Relaxed structures from a DFT study of an O vacancy near the interface of amorphous HfO2 on amorphous InGa3Zn2O8

They can include metastable forms and reference structures, such as a clean host or a free molecule. Learned potentials proposed many of the starting structures, and made any amorphous part.

A periodic cell (Ga30Hf40In10O159Zn20, charge +1, net moment 1 μB), relaxed in r2SCAN:
259
Lattice="11 0 0 0 11 0 0 0 25.96" pbc="T T T"
O 6.244 8.415 0.013
Ga 0.824 4.857 0.151
O 0.545 1.253 0.349
Ga 1.775 9.339 0.465
O 4.237 0.021 0.613
O 4.491 5.754 0.699
O 0.753 7.85 0.664
O 3.442 8.482 0.841
Zn 4.726 1.909 0.889
O 10.215 5.775 0.91
In 9.675 2.403 1.051
O 7.732 9.842 1.349
Zn 7.237 0.783 1.734
O 1.748 5.487 1.667
O 7.203 5.991 1.722
Zn 6.991 8.016 1.848
In 9.756 9.875 1.889
O 0.927 10.27 1.894
Zn 5.601 4.685 2.025
Ga 4.412 9.763 2.021
Ga 1.332 1.218 2.101
O 3.082 2.011 2.123
O 6.028 2.738 2.12
O 0.499 2.948 2.299
Ga 0.391 6.829 2.273
In 3.36 6.799 2.303
O 9.559 7.74 2.36
O 8.909 3.747 2.512
Zn 2.5 3.826 2.457
Ga 8.937 5.625 2.497
O 9.143 0.914 2.599
O 5.751 0.054 2.887
O 5.077 8.043 2.852
O 4.021 4.971 3.286
O 1.677 7.793 3.273
O 3.199 10.263 3.314
Zn 7.421 3.065 3.436
Zn 4.058 1.045 3.524
O 10.669 5.673 3.596
Ga 1.431 9.685 3.738
Ga 0.036 3.901 3.814
O 1.074 0.772 4.045
O 10.299 9.736 4.047
O 7.34 8.761 4.071
O 8.226 6.106 4.252
Ga 6.658 10.443 4.366
In 9.265 7.911 4.495
In 9.889 0.798 4.637
O 1.848 3.72 4.552
Ga 5.671 7.964 4.62
O 6.538 3.79 4.899
Ga 3.242 4.844 4.988
O 10.117 2.937 5.086
O 7.714 0.635 5.268
O 4.095 1.437 5.419
O 3.34 6.695 5.367
O 5.229 9.643 5.364
Ga 7.253 5.319 5.557
O 1.493 9.264 5.596
In 1.869 1.595 5.821
O 5.998 6.677 5.821
Zn 5.232 2.964 6.055
Ga 2.032 7.662 6.061
O 9.841 7.927 6.485
Ga 4.369 10.836 6.478
O 10.715 0.446 6.626
O 4.035 4.369 6.557
Ga 10.444 3.494 6.827
Zn 10.915 9.514 6.756
Zn 4.581 6.2 7.003
Ga 7.215 0.808 7.054
O 2.724 0.072 7.21
O 8.035 5.146 7.226
O 10.643 5.261 7.227
O 1.134 2.843 7.284
O 6.454 2.444 7.454
Ga 9.22 6.598 7.642
O 5.683 10.965 7.732
O 9.279 2.462 7.812
O 1.923 7.343 7.836
O 8.372 10.754 8.055
Ga 9.959 0.782 8.331
O 7.65 7.536 8.306
Zn 0.895 5.762 8.526
In 7.738 3.622 8.688
O 0.408 9.812 8.704
Ga 2.223 10.331 8.811
O 4.492 6.466 8.901
Ga 7.805 9.232 8.922
Zn 5.4 1.575 9.022
Zn 1.756 2.619 9.012
O 3.789 2.846 9.158
O 10.287 6.856 9.318
O 3.557 9.172 9.424
Ga 2.874 7.39 9.493
Ga 4.191 4.597 9.598
O 6.117 4.604 9.83
O 2.34 5.469 9.796
O 1.96 0.744 9.934
O 7.132 2.01 10.022
In 6.405 6.739 9.953
Ga 10.845 8.658 10.072
O 9.914 1.044 10.188
O 6.463 9.003 10.267
O 9.097 9.274 10.295
O 8.889 4.168 10.488
O 4.825 0.641 10.604
O 1.466 7.907 10.676
Ga 4.824 9.845 10.691
O 1.274 3.09 10.818
Ga 9.536 5.895 10.777
Ga 8.225 0.928 11.024
Zn 0.539 0.442 11.181
In 3.328 1.937 11.182
O 8.099 6.885 11.211
Zn 7.169 3.506 11.49
O 3.76 4.14 11.503
Ga 1.873 4.771 11.574
O 10.975 5.266 11.734
O 5.16 6.779 11.714
Ga 7.965 8.802 11.746
O 0.194 9.641 11.938
In 10.228 3.103 11.977
O 7.638 10.663 12.223
O 4.505 9.359 12.39
O 8.284 2.107 12.499
Ga 4.892 5.2 12.511
Ga 1.18 8.075 12.562
O 0.048 1.35 12.857
O 2.135 6.356 12.862
O 2.914 0.977 12.957
O 6.306 4.175 13.007
Zn 5.699 8.05 13.188
O 1.489 3.805 13.316
O 10.594 7.399 13.386
O 7.589 8.252 13.428
Zn 10.407 10.445 13.49
Zn 3.503 10.223 13.688
O 9.83 4.103 13.847
Hf 0.262 5.525 13.894
Hf 7.426 0.824 14.1
Hf 1.64 2.011 14.096
O 2.137 8.638 14.115
O 4.317 5.285 14.306
Zn 8.942 7.467 14.565
O 5.752 2.043 14.7
Hf 3.184 6.933 14.745
O 8.944 10.695 14.733
Hf 5.717 4.027 15.042
O 4.923 7.965 14.958
O 0.538 10.782 15.076
O 8.494 2.142 15.347
O 6.122 10.628 15.269
O 1.668 5.666 15.39
O 3.103 2.512 15.498
O 7.318 5.07 15.582
O 10.059 5.968 15.597
O 3.303 10.616 15.556
O 0.485 2.185 15.755
Hf 9.118 4.1 15.808
Hf 9.979 0.865 16.106
Hf 4.62 1.015 16.121
O 7.949 7.891 16.172
Hf 1.564 9.469 16.177
Hf 6.172 8.881 16.433
O 2.702 7.68 16.623
O 10.989 8.118 16.702
O 5.4 3.96 17.025
O 10.954 4.126 17.039
Hf 0.68 6.219 17.091
Hf 1.853 3.016 17.157
O 5.47 7.199 17.537
O 10.13 10.4 17.506
O 5.964 1.223 17.617
O 8.432 4.281 17.714
Hf 9.136 8.515 17.748
Hf 6.848 5.649 17.793
O 9.534 1.845 17.883
O 3.504 1.882 17.887
O 4.952 9.726 17.939
O 7.498 9.723 17.9
O 2.158 10.104 17.912
O 2.183 4.851 18.019
Hf 3.684 8.102 18.44
O 1.055 1.817 18.569
O 8.231 6.863 18.682
Hf 5.287 2.861 18.798
Hf 10.055 3.656 18.89
O 10.742 5.776 18.895
O 1.647 7.529 18.988
Hf 6.404 10.949 19.223
Hf 10.059 0.431 19.264
Hf 2.666 0.524 19.318
O 6.06 4.799 19.406
O 10.13 8.452 19.547
O 3.839 6.49 19.682
O 6.918 2.111 19.803
Hf 1.776 5.64 19.923
O 4.627 0.949 19.992
O 3.25 9.436 20.096
O 8.351 10.817 20.132
O 8.838 4.532 20.239
O 0.768 10.804 20.172
O 0.714 3.926 20.321
O 4.172 3.458 20.408
Hf 9.455 6.503 20.433
O 9.838 2.102 20.473
Hf 0.961 8.789 20.51
O 6.139 9.748 20.941
O 2.352 1.623 21.131
Hf 4.746 5.333 21.158
Hf 7.639 3.252 21.288
O 0.399 6.799 21.26
O 8.058 7.696 21.319
Hf 0.548 2.319 21.53
O 2.655 5.598 21.738
Hf 4.363 9.046 21.842
Hf 8.102 9.636 21.818
O 10.252 9.505 21.924
Hf 4.205 2.018 21.968
O 6.638 4.893 21.968
O 5.298 7.18 22.028
O 2.268 8.443 22.148
O 9.132 5.688 22.438
O 6.222 2.138 22.503
O 4.216 10.971 22.492
O 4.232 3.977 22.869
Hf 7.252 6.657 22.926
O 8.683 2.815 22.975
O 0.464 3.484 23.134
Hf 1.609 6.761 23.057
O 0.41 0.942 23.212
O 7.227 8.683 23.517
O 8.662 10.766 23.521
Hf 10.661 10.156 23.74
Hf 9.624 4.401 23.901
O 0.275 8.19 23.921
O 3.148 1.728 24.005
O 4.258 8.932 23.981
Hf 7.09 2.175 24.39
O 3.096 6.345 24.381
O 0.295 5.779 24.489
O 5.812 5.946 24.466
Hf 3.906 10.874 24.514
O 6.066 0.283 24.673
Hf 1.235 2.163 24.657
Hf 4.109 4.472 24.742
O 8.505 6.495 24.702
O 1.886 10.304 24.891
O 8.027 3.877 25.135
Hf 7.497 9.934 25.155
O 5.407 2.998 25.337
Hf 4.647 7.456 25.276
Hf 10.194 7.365 25.4
O 10.666 3.46 25.509
O 2.317 3.804 25.498
O 9.63 9.399 25.537
Zn 7.218 5.478 25.826
O 8.137 1.219 25.952

A periodic cell (Ga30Hf40In10O159Zn20, charge +2), relaxed in r2SCAN:
259
Lattice="11 0 0 0 11 0 0 0 25.96" pbc="T T T"
O 8.134 1.234 0.021
O 6.223 8.427 0.022
Ga 0.827 4.862 0.141
O 0.533 1.247 0.361
Ga 1.774 9.343 0.467
O 4.26 0.02 0.626
O 4.488 5.765 0.713
O 0.738 7.867 0.681
Zn 4.736 1.909 0.875
O 10.216 5.779 0.916
O 3.438 8.482 0.854
In 9.681 2.4 1.053
O 7.74 9.819 1.363
Zn 7.247 0.754 1.736
O 1.744 5.492 1.665
O 7.206 5.982 1.724
Zn 6.985 7.998 1.827
In 9.765 9.862 1.888
O 0.933 10.271 1.911
Zn 5.584 4.686 2.007
Ga 4.417 9.757 2.023
Ga 1.334 1.212 2.103
O 3.08 2.007 2.119
O 5.996 2.748 2.143
O 0.506 2.94 2.308
Ga 0.394 6.825 2.277
In 3.359 6.801 2.304
Zn 2.494 3.824 2.425
O 9.563 7.73 2.382
O 8.928 3.747 2.526
Ga 8.943 5.63 2.495
O 9.148 0.904 2.614
O 5.771 0.057 2.903
O 5.086 8.043 2.863
O 4 4.964 3.284
O 1.68 7.79 3.285
O 3.213 10.265 3.324
Zn 7.41 3.098 3.413
Zn 4.077 1.053 3.501
O 10.681 5.667 3.61
Ga 1.444 9.683 3.745
Ga 0.025 3.891 3.812
O 1.081 0.766 4.061
O 7.353 8.763 4.114
O 10.302 9.732 4.056
O 8.229 6.103 4.258
Ga 6.667 10.441 4.38
In 9.275 7.903 4.502
In 9.891 0.787 4.64
O 1.842 3.688 4.572
Ga 5.687 7.968 4.627
O 6.547 3.788 4.903
Ga 3.232 4.826 4.979
O 10.123 2.919 5.091
O 7.712 0.636 5.279
O 4.094 1.446 5.401
O 3.313 6.668 5.375
O 5.227 9.645 5.368
Ga 7.253 5.321 5.559
O 1.497 9.255 5.602
In 1.887 1.634 5.795
O 5.976 6.662 5.813
Zn 5.239 2.964 6.048
Ga 2.022 7.652 6.064
O 4.024 4.349 6.547
O 9.872 7.896 6.483
Ga 4.358 10.845 6.464
O 10.686 0.423 6.623
Ga 10.433 3.474 6.834
Zn 10.915 9.502 6.756
Zn 4.562 6.18 6.999
Ga 7.215 0.819 7.063
O 2.712 0.088 7.188
O 8.039 5.141 7.223
O 1.114 2.802 7.29
O 10.642 5.231 7.258
O 6.451 2.453 7.452
Ga 9.227 6.587 7.651
O 5.668 10.988 7.714
O 9.253 2.438 7.796
O 1.914 7.326 7.833
O 8.355 10.74 8.051
Ga 9.945 0.764 8.322
O 7.654 7.529 8.294
Zn 0.888 5.755 8.554
In 7.736 3.622 8.692
O 0.411 9.805 8.697
Ga 2.221 10.339 8.794
O 4.488 6.466 8.89
Ga 7.806 9.219 8.924
Zn 5.394 1.584 9.022
Zn 1.762 2.619 9.012
O 3.787 2.853 9.155
O 10.286 6.856 9.321
O 3.552 9.174 9.397
Ga 2.872 7.39 9.487
Ga 4.189 4.599 9.611
O 6.114 4.607 9.816
O 2.345 5.468 9.803
O 1.958 0.744 9.921
O 7.131 2.007 10.016
In 6.4 6.739 9.95
Ga 10.851 8.665 10.081
O 9.914 1.027 10.168
O 6.455 9 10.25
O 9.097 9.267 10.29
O 8.887 4.171 10.476
O 4.813 0.639 10.591
O 1.471 7.904 10.67
Ga 4.816 9.845 10.679
O 1.279 3.089 10.811
Ga 9.533 5.896 10.785
Ga 8.23 0.929 11.019
Zn 0.541 0.443 11.172
In 3.321 1.935 11.187
O 8.092 6.887 11.202
Zn 7.176 3.506 11.493
O 3.763 4.132 11.507
Ga 1.874 4.763 11.586
O 10.972 5.258 11.729
O 5.148 6.774 11.7
Ga 7.967 8.804 11.748
O 0.195 9.635 11.926
In 10.23 3.111 11.993
O 7.639 10.662 12.211
O 4.497 9.351 12.373
O 8.29 2.109 12.489
Ga 4.89 5.2 12.516
Ga 1.181 8.066 12.56
O 0.037 1.344 12.838
O 2.9 0.962 12.946
O 2.134 6.345 12.86
O 6.312 4.185 13
Zn 5.694 8.049 13.179
O 1.471 3.787 13.313
O 10.588 7.391 13.371
O 7.585 8.245 13.423
Zn 10.414 10.444 13.486
Zn 3.505 10.214 13.685
O 9.816 4.114 13.847
Hf 0.261 5.522 13.899
Hf 7.423 0.823 14.102
Hf 1.626 1.986 14.104
O 2.132 8.633 14.11
O 4.324 5.286 14.309
Zn 8.935 7.452 14.565
O 5.747 2.046 14.696
Hf 3.185 6.933 14.75
O 8.953 10.697 14.724
O 4.923 7.969 14.95
Hf 5.734 4.031 15.042
O 0.564 10.817 15.059
O 8.483 2.142 15.345
O 6.128 10.631 15.262
O 1.67 5.663 15.392
O 3.083 2.491 15.496
O 7.333 5.072 15.583
O 10.064 5.968 15.598
O 3.312 10.605 15.551
O 0.454 2.216 15.747
Hf 9.129 4.094 15.819
Hf 9.976 0.872 16.104
Hf 4.618 1.017 16.119
O 7.949 7.889 16.173
Hf 1.561 9.478 16.177
Hf 6.174 8.883 16.431
O 2.7 7.688 16.621
O 10.99 8.122 16.694
O 5.401 3.968 17.019
O 10.957 4.138 17.052
Hf 0.685 6.226 17.095
Hf 1.848 3.024 17.155
O 5.47 7.206 17.532
O 10.148 10.404 17.496
O 5.964 1.23 17.612
O 8.435 4.286 17.721
Hf 9.14 8.52 17.745
Hf 6.853 5.658 17.791
O 9.531 1.85 17.879
O 3.505 1.891 17.885
O 4.958 9.732 17.938
O 7.506 9.734 17.889
O 2.162 10.11 17.908
O 2.187 4.855 18.023
Hf 3.686 8.109 18.438
O 1.055 1.822 18.564
O 8.235 6.872 18.685
Hf 5.287 2.869 18.793
Hf 10.057 3.662 18.897
O 10.746 5.783 18.903
O 1.649 7.534 18.987
Hf 6.404 10.954 19.215
Hf 10.058 0.433 19.258
Hf 2.668 0.53 19.314
O 6.063 4.806 19.404
O 10.132 8.461 19.545
O 3.843 6.5 19.683
O 6.917 2.119 19.803
Hf 1.778 5.643 19.924
O 4.629 0.955 19.991
O 3.251 9.443 20.095
O 8.351 10.82 20.129
O 0.768 10.812 20.171
O 0.718 3.929 20.33
O 8.844 4.539 20.252
O 4.176 3.464 20.406
Hf 9.457 6.512 20.436
O 9.843 2.103 20.469
Hf 0.963 8.796 20.506
O 6.138 9.752 20.935
O 2.356 1.622 21.134
Hf 4.749 5.34 21.152
Hf 7.636 3.258 21.285
O 0.399 6.808 21.265
O 8.059 7.702 21.328
Hf 0.553 2.316 21.528
O 2.659 5.607 21.74
Hf 4.364 9.051 21.84
Hf 8.095 9.644 21.815
O 10.245 9.512 21.927
Hf 4.21 2.019 21.96
O 6.638 4.9 21.971
O 5.296 7.185 22.036
O 2.269 8.452 22.147
O 6.225 2.144 22.512
O 9.131 5.696 22.458
O 4.225 10.976 22.499
O 4.23 3.975 22.866
Hf 7.248 6.664 22.93
O 8.691 2.807 22.968
O 0.474 3.476 23.141
Hf 1.612 6.771 23.051
O 0.415 0.941 23.218
O 7.207 8.696 23.515
O 8.655 10.772 23.53
Hf 10.653 10.162 23.738
Hf 9.641 4.386 23.886
O 0.284 8.203 23.93
O 3.158 1.733 24.018
O 4.248 8.935 23.984
Hf 7.1 2.176 24.387
O 3.088 6.339 24.391
O 0.294 5.784 24.488
O 5.804 5.944 24.474
Hf 3.919 10.879 24.517
O 6.075 0.29 24.686
Hf 1.242 2.154 24.665
Hf 4.108 4.467 24.732
O 8.484 6.544 24.721
O 1.899 10.326 24.912
O 8.04 3.885 25.124
Hf 7.495 9.923 25.153
O 5.42 3.01 25.345
Hf 4.637 7.454 25.27
Hf 10.195 7.367 25.395
O 10.674 3.46 25.516
O 2.322 3.8 25.515
O 9.63 9.407 25.547
Zn 7.225 5.478 25.818

A periodic cell (Ga30Hf40In10O159Zn20, charge +2), relaxed in HSE06:
259
Lattice="11 0 0 0 11 0 0 0 25.96" pbc="T T T"
Ga 0.856 4.874 0.082
O 0.604 1.331 0.399
Ga 1.809 9.404 0.509
O 4.224 0.044 0.667
O 4.483 5.78 0.706
O 0.614 8.036 0.801
O 10.273 5.823 0.917
O 3.456 8.507 0.923
Zn 4.711 1.929 0.979
In 9.751 2.462 1.083
O 7.703 10.034 1.246
Zn 7.235 0.913 1.646
O 1.789 5.509 1.604
O 7.138 5.871 1.635
Zn 7.144 8.069 1.626
In 9.745 9.914 1.78
O 1.032 10.368 1.926
Zn 5.599 4.628 1.985
O 6.175 2.701 2.114
O 9.095 7.771 2.133
Ga 4.471 9.789 2.085
Ga 1.363 1.277 2.153
Ga 0.527 6.771 2.219
O 3.114 2.039 2.287
Ga 8.869 5.745 2.345
O 0.504 2.998 2.355
In 3.483 6.814 2.356
O 9.211 0.951 2.559
Zn 2.456 3.876 2.569
O 9.025 3.865 2.628
O 5.288 8.024 2.841
O 5.728 0.083 2.916
O 1.755 7.748 3.238
O 4.075 5.006 3.324
Zn 7.502 3.09 3.499
O 3.27 10.149 3.464
O 10.478 5.931 3.58
Zn 4.002 0.966 3.705
Ga 1.439 9.621 3.697
Ga 10.877 4.038 3.78
O 10.352 9.654 3.84
O 1.064 0.764 4.108
O 7.886 6.277 4.183
O 7.542 8.902 4.184
Ga 6.327 7.541 4.307
Ga 6.79 10.536 4.291
O 1.679 4.162 4.444
In 9.402 7.853 4.379
In 9.908 0.803 4.585
O 6.523 3.772 4.925
Ga 3.202 4.945 5.015
O 10.13 2.972 5.089
O 7.873 0.732 5.19
O 3.329 6.762 5.443
O 1.294 9.169 5.546
O 3.901 1.462 5.593
Ga 7.204 5.276 5.63
O 5.767 10.275 5.774
O 6.017 6.699 5.865
In 1.724 1.24 6.007
Zn 5.194 2.965 6.132
Ga 2.076 7.742 6.162
O 9.767 7.848 6.423
O 4.051 4.427 6.534
O 10.674 0.37 6.631
Ga 4.369 10.95 6.709
Ga 10.532 3.499 6.814
Zn 10.812 9.415 6.835
Ga 6.967 0.482 6.926
Zn 4.567 6.277 7.012
O 1.195 2.765 7.239
O 8.09 5.07 7.209
O 10.701 5.258 7.231
O 2.653 10.741 7.211
O 6.48 2.247 7.377
Ga 9.222 6.549 7.648
O 9.393 2.521 7.865
O 1.965 7.383 7.914
O 8.283 10.629 7.951
O 5.504 10.948 8.134
Ga 9.784 0.771 8.266
O 7.651 7.452 8.345
In 7.724 3.507 8.629
Zn 0.903 5.806 8.566
O 0.395 9.684 8.726
O 4.495 6.434 8.931
Ga 7.786 9.154 8.946
Ga 2.187 10.193 8.903
Zn 1.781 2.59 8.998
Zn 5.415 1.594 9.171
O 3.795 2.822 9.167
O 10.267 6.808 9.328
Ga 4.192 4.565 9.618
Ga 2.903 7.344 9.59
O 3.544 9.127 9.564
O 6.124 4.55 9.767
O 2.348 5.436 9.825
O 1.951 0.693 9.901
O 7.155 1.996 10.029
In 6.4 6.676 9.99
O 9.841 0.908 10.114
Ga 10.822 8.602 10.125
O 6.459 8.959 10.294
O 9.074 9.204 10.304
O 8.876 4.12 10.48
O 1.436 7.831 10.718
Ga 4.857 9.88 10.732
O 4.845 0.683 10.816
O 1.29 3.04 10.801
Ga 9.516 5.837 10.782
Ga 8.216 0.902 11.048
Zn 0.483 0.422 11.12
In 3.259 1.903 11.221
O 8.089 6.833 11.222
Zn 7.171 3.505 11.477
O 3.751 4.09 11.516
Ga 1.856 4.71 11.592
O 10.959 5.211 11.74
O 5.138 6.704 11.721
Ga 7.943 8.767 11.757
O 0.184 9.603 11.935
In 10.184 3.112 12.038
O 7.638 10.632 12.229
O 4.527 9.317 12.407
O 8.264 2.086 12.502
Ga 4.856 5.143 12.55
Ga 1.161 8.026 12.59
O 10.987 1.326 12.791
O 2.131 6.296 12.891
O 2.809 0.902 12.954
O 6.306 4.157 13.006
Zn 5.69 7.995 13.195
O 1.438 3.734 13.312
O 10.587 7.34 13.395
O 7.583 8.2 13.429
Zn 10.41 10.445 13.48
Zn 3.49 10.185 13.673
O 9.79 4.111 13.873
Hf 0.272 5.482 13.917
Hf 7.396 0.802 14.109
Hf 1.555 1.92 14.117
O 2.115 8.593 14.13
O 4.341 5.243 14.351
Zn 8.918 7.383 14.573
O 5.712 2.03 14.721
O 8.948 10.697 14.715
Hf 3.184 6.895 14.77
O 4.925 7.914 14.973
Hf 5.795 4.016 15.053
O 0.587 10.867 15.06
O 6.116 10.613 15.267
O 8.438 2.124 15.357
O 1.679 5.624 15.418
O 2.998 2.398 15.512
O 7.387 5.042 15.616
O 10.094 5.922 15.631
O 3.314 10.551 15.554
O 0.341 2.284 15.72
Hf 9.181 4.039 15.868
Hf 9.949 0.866 16.098
Hf 4.597 0.979 16.127
O 7.955 7.86 16.188
Hf 1.564 9.469 16.176
Hf 6.176 8.859 16.432
O 2.693 7.671 16.631
O 10.994 8.107 16.701
O 5.423 3.995 17.034
O 10.977 4.135 17.116
Hf 0.697 6.214 17.113
Hf 1.827 3.011 17.155
O 10.156 10.393 17.476
O 5.957 1.238 17.601
O 5.492 7.203 17.565
Hf 9.143 8.509 17.744
O 8.461 4.288 17.764
Hf 6.875 5.64 17.807
O 3.509 1.9 17.889
O 9.54 1.859 17.866
O 4.958 9.734 17.913
O 7.509 9.724 17.869
O 2.176 10.074 17.914
O 2.197 4.836 18.034
Hf 3.695 8.1 18.442
O 1.062 1.765 18.531
O 8.258 6.865 18.702
Hf 5.286 2.865 18.789
Hf 10.071 3.666 18.941
O 10.77 5.78 18.942
O 1.667 7.523 19.003
Hf 10.098 0.438 19.226
Hf 6.419 10.96 19.187
Hf 2.694 0.511 19.304
O 6.125 4.766 19.44
O 10.145 8.458 19.544
O 3.847 6.463 19.665
O 6.917 2.117 19.796
Hf 1.794 5.635 19.932
O 4.642 0.959 19.978
O 3.285 9.435 20.096
O 8.376 10.827 20.081
O 0.793 10.81 20.173
O 0.76 3.9 20.33
O 8.899 4.548 20.333
O 9.905 2.082 20.439
O 4.203 3.473 20.422
Hf 9.469 6.537 20.455
Hf 0.972 8.798 20.505
O 6.15 9.777 20.891
O 2.39 1.6 21.117
Hf 4.741 5.359 21.171
Hf 7.558 3.321 21.26
O 0.409 6.817 21.284
O 8.063 7.729 21.322
Hf 0.59 2.277 21.509
O 2.669 5.64 21.756
Hf 4.392 9.09 21.848
Hf 8.105 9.672 21.767
O 10.272 9.499 21.918
Hf 4.223 2.032 21.967
O 6.626 4.966 21.995
O 5.282 7.223 22.003
O 2.272 8.487 22.146
O 4.283 0.002 22.527
O 6.22 2.197 22.52
O 9.115 5.79 22.545
O 8.684 2.822 22.889
O 4.228 3.989 22.879
Hf 7.221 6.749 22.938
O 0.512 3.461 23.115
Hf 1.617 6.82 23.057
O 0.435 0.947 23.22
O 7.087 8.806 23.409
O 8.679 10.763 23.485
Hf 10.671 10.17 23.72
Hf 9.7 4.341 23.779
O 3.171 1.739 24.014
O 0.319 8.238 23.985
O 4.218 8.961 24.005
Hf 7.091 2.293 24.399
O 5.752 6.011 24.44
O 3.061 6.375 24.424
O 0.266 5.823 24.48
Hf 3.943 10.908 24.544
O 6.099 0.379 24.733
Hf 1.269 2.156 24.666
Hf 4.107 4.511 24.738
O 8.375 6.873 24.786
O 1.925 10.363 24.94
O 8.042 4.045 24.964
Hf 7.493 9.97 25.069
Hf 4.605 7.493 25.302
O 5.407 3.073 25.417
Hf 10.174 7.409 25.416
O 10.668 3.494 25.49
O 2.324 3.811 25.474
O 9.646 9.495 25.53
Zn 7.205 5.572 25.72
O 8.216 1.451 25.919
O 6.221 8.478 25.921
